Relaxed point defects in Mg2W3O8 (P63mc)

Each is one defect in a periodic cell, named by the atoms that it adds and removes. Nearby atoms may have rearranged, and its site needn't be the most stable one. Unless it was free, the lattice is the bulk crystal's, which may come from another functional.

Mg in place of one W atom (Mg33O128W47, charge -1, atomic moments summing to 0.9 μB), relaxed in r2SCAN:
208
Lattice="-8.6553 -4.9971 -9.9552 -8.6553 -4.9971 9.9552 -5.7702 9.9943 -9.9552" pbc="T T T"
W -13.157 4.239 -17.425
W -15.664 4.257 -17.418
O -12.858 2.534 -16.251
O -14.402 4.946 -15.969
Mg -14.422 1.66 -15.466
Mg -11.492 6.634 -15.453
Mg -11.532 3.32 -14.805
O -17.315 1.68 -13.628
O -11.534 1.674 -13.611
O -10.105 4.148 -13.604
O -12.96 4.157 -13.616
O -14.423 1.666 -13.5
O -11.525 6.658 -13.483
W -16.054 0.725 -12.452
W -11.538 -1.455 -12.424
W -18.57 0.724 -12.446
W -12.799 0.725 -12.438
W -10.281 0.721 -12.424
W -14.424 3.547 -12.448
W -13.16 5.722 -12.437
W -9.906 5.72 -12.428
O -10.201 -2.555 -11.262
O -20.19 0.12 -11.288
O -14.436 0.128 -11.294
O -18.858 2.43 -11.289
O -15.772 2.443 -11.298
O -13.098 2.44 -11.292
O -9.991 2.428 -11.266
O -11.534 5.121 -11.274
O -10.193 7.43 -11.271
O -17.309 -0.005 -11.008
O -11.547 0.001 -10.988
O -8.644 4.994 -10.987
Mg -14.435 -1.659 -10.491
Mg -8.633 -1.68 -10.454
Mg -11.549 3.329 -10.488
Mg -8.643 8.334 -10.474
Mg -11.525 -3.276 -9.763
Mg -8.694 1.624 -9.765
Mg -20.195 1.663 -9.817
Mg -14.469 1.692 -9.848
Mg -11.529 6.664 -9.82
O -13.068 0.883 -8.712
O -14.426 3.339 -8.651
O -5.764 8.291 -8.651
O -12.967 -4.156 -8.638
O -10.085 -4.164 -8.632
O -17.31 -1.683 -8.644
O -21.588 0.795 -8.638
O -18.757 0.831 -8.643
O -15.868 0.835 -8.649
O -7.208 0.821 -8.633
O -8.654 3.313 -8.64
O -10.109 5.829 -8.633
O -7.199 5.828 -8.638
O -20.176 -1.688 -8.524
O -14.447 -1.658 -8.526
O -8.526 -1.741 -8.524
O -11.62 -1.63 -8.532
O -10.168 0.886 -8.533
O -17.285 3.326 -8.524
O -11.558 3.35 -8.525
O -8.653 8.322 -8.512
W -14.413 -3.536 -7.45
W -18.57 -0.733 -7.461
W -16.059 -0.731 -7.461
W -12.829 -0.68 -7.527
W -5.751 1.443 -7.463
W -17.309 1.45 -7.463
W -11.594 1.458 -7.528
W -13.167 4.286 -7.463
W -9.911 4.257 -7.451
W -7.394 4.258 -7.458
W -8.653 6.441 -7.459
W -8.622 -3.563 -7.437
Mg -9.973 -0.904 -7.444
W -6.996 -0.746 -7.438
O -11.533 -5.125 -6.307
O -9.881 -2.554 -6.264
O -18.85 -2.45 -6.305
O -7.237 -2.484 -6.311
O -15.768 -2.435 -6.303
O -13.104 -2.427 -6.3
O -20.179 -0.152 -6.297
O -8.499 -0.158 -6.265
O -14.433 -0.117 -6.313
O -18.615 2.561 -6.298
O -15.966 2.565 -6.312
O -12.886 2.569 -6.317
O -10.221 2.569 -6.301
O -7.096 2.556 -6.306
O -4.42 2.564 -6.301
O -11.545 4.882 -6.306
O -5.762 4.868 -6.307
O -7.321 7.543 -6.302
O -9.986 7.556 -6.304
O -11.437 -0.058 -6.245
O -14.416 -4.994 -6.012
O -17.315 -0.001 -6.016
O -5.717 0.005 -6.014
O -8.65 4.986 -6.014
Mg -17.305 -3.337 -5.495
Mg -11.505 -3.3 -5.547
Mg -8.665 1.622 -5.547
Mg -14.426 1.668 -5.513
Mg -11.536 -6.657 -4.86
Mg -14.421 -1.674 -4.866
Mg -8.629 -1.677 -4.893
Mg -11.535 3.329 -4.87
Mg -5.767 3.321 -4.857
Mg -17.3 3.332 -4.849
O -18.739 -5.841 -3.65
O -15.883 -5.837 -3.655
O -12.972 -5.838 -3.668
O -10.106 -5.832 -3.673
O -14.437 -3.318 -3.657
O -8.635 -3.312 -3.655
O -15.853 -0.852 -3.656
O -7.209 -0.854 -3.652
O -12.987 -0.837 -3.684
O -10.076 -0.845 -3.675
O -17.305 1.673 -3.658
O -11.54 1.671 -3.684
O -5.756 1.677 -3.655
O -12.971 4.154 -3.666
O -10.113 4.156 -3.671
O -7.198 4.156 -3.674
O -4.336 4.152 -3.656
O -11.54 -3.332 -3.554
O -4.298 -0.839 -3.645
O -8.649 1.662 -3.554
O -17.311 -3.338 -3.525
O -14.425 1.663 -3.543
O -2.879 1.665 -3.522
W -14.423 -6.454 -2.484
W -15.685 -4.274 -2.468
W -13.166 -4.27 -2.492
W -9.908 -4.266 -2.496
W -17.304 -1.463 -2.467
W -11.534 -1.456 -2.502
W -5.758 -1.455 -2.474
W -16.046 0.718 -2.481
W -12.793 0.723 -2.495
W -10.276 0.722 -2.502
W -7.023 0.722 -2.489
W -4.504 0.727 -2.464
W -14.422 3.541 -2.481
W -8.654 3.54 -2.499
W -13.163 5.721 -2.483
O -15.751 -7.565 -1.333
O -17.315 -4.882 -1.307
O -11.537 -4.868 -1.338
O -15.982 -2.573 -1.309
O -12.871 -2.559 -1.339
O -10.202 -2.559 -1.336
O -7.095 -2.565 -1.318
O -14.417 0.115 -1.331
O -8.653 0.124 -1.334
O -2.878 0.135 -1.304
O -15.754 2.43 -1.325
O -13.084 2.428 -1.333
O -9.987 2.432 -1.342
O -7.323 2.436 -1.336
O -4.216 2.441 -1.307
O -11.532 -0.004 -1.056
O -14.413 -5.002 -1.04
O -8.657 -4.997 -1.046
O -5.774 -0.001 -1.032
O -14.413 4.99 -1.035
Mg -11.549 -6.656 -0.534
Mg -14.426 -1.677 -0.525
Mg -8.65 -1.666 -0.532
Mg -11.534 3.327 -0.533
Mg -11.533 -3.327 0.116
Mg -14.419 1.65 0.126
Mg -8.65 1.663 0.122
O -14.368 -6.688 1.315
O -12.95 -4.152 1.304
O -10.105 -4.147 1.315
O -7.201 -4.143 1.314
O -11.531 -1.682 1.312
O -5.764 -1.676 1.32
O -12.985 0.831 1.313
O -10.075 0.831 1.312
O -7.217 0.845 1.32
O -14.418 -1.667 1.439
O -8.646 -1.659 1.437
W -13.138 -5.716 2.486
W -9.907 -5.716 2.494
W -8.653 -3.533 2.496
W -12.791 -0.734 2.494
W -10.274 -0.731 2.495
W -7.019 -0.719 2.496
W -4.5 -0.723 2.499
W -11.53 1.444 2.494
O -11.516 -5.117 3.662
O -9.987 -2.435 3.659
O -7.318 -2.43 3.655
O -8.65 -0.127 3.656
O -8.653 -4.986 3.938
O -11.532 -0.009 3.938
Mg -5.767 -3.327 4.446
Mg -11.536 -3.332 4.463
Mg -8.654 -1.666 5.11
O -10.11 -5.834 6.304
O -8.658 -3.318 6.302
O -5.772 -3.332 6.412
W -9.911 -4.27 7.49
